Relaxed crystal structures

Zn2GeON2 (Cmc21), relaxed in r2SCAN:
{"group": "Cmc2_1", "cell": {"a": 3.129, "b": 16.916, "c": 5.198}, "sites": [["Ge", "4a", 0, 0.0528, 0], ["Zn", "4a", 0, 0.6097, 0.5019], ["Zn", "4a", 0, 0.7194, 0.0078], ["N", "4a", 0, 0.0479, 0.3574], ["N", "4a", 0, 0.6059, 0.8926], ["O", "4a", 0, 0.7206, 0.3901]]}

Zn2SnGeN4 (I-42m), relaxed in r2SCAN:
{"group": "I-42m", "cell": {"a": 4.602, "c": 9.3}, "sites": [["Ge", "2a", 0, 0, 0], ["Sn", "2b", 0, 0, 0.5], ["Zn", "4d", 0, 0.5, 0.25], ["N", "8i", 0.2313, 0.2313, 0.12]]}

Sn2GeN4 (Fd-3m), relaxed in r2SCAN:
{"group": "Fd-3m", "origin": 2, "cell": {"a": 8.764}, "sites": [["Ge", "8a", 0.125, 0.125, 0.125], ["Sn", "16d", 0.5, 0.5, 0.5], ["N", "32e", 0.2522, 0.2522, 0.2522]]}

SnGe2N4 (Fd-3m), relaxed in r2SCAN:
{"group": "Fd-3m", "origin": 2, "cell": {"a": 8.507}, "sites": [["Sn", "8a", 0.125, 0.125, 0.125], ["Ge", "16d", 0.5, 0.5, 0.5], ["N", "32e", 0.2643, 0.2643, 0.2643]]}

Zn2SnGeN4 (P-42m), relaxed in r2SCAN:
{"group": "P-42m", "cell": {"a": 4.594, "c": 4.674}, "sites": [["Ge", "1a", 0, 0, 0], ["Sn", "1d", 0.5, 0.5, 0], ["Zn", "2f", 0.5, 0, 0.5], ["N", "4n", 0.2332, 0.2332, 0.2394]]}

Cd2InGe2N5 (C2221), relaxed in r2SCAN:
{"group": "C222_1", "cell": {"a": 22.243, "b": 4.87, "c": 4.999}, "sites": [["Cd", "4a", 0.9528, 0, 0], ["Cd", "4a", 0.3561, 0, 0], ["Ge", "4a", 0.1452, 0, 0], ["Ge", "4a", 0.5485, 0, 0], ["In", "4a", 0.747, 0, 0], ["N", "4b", 0, 0.3209, 0.25], ["N", "8c", 0.904, 0.7544, 0.3148], ["N", "8c", 0.8056, 0.207, 0.2747]]}
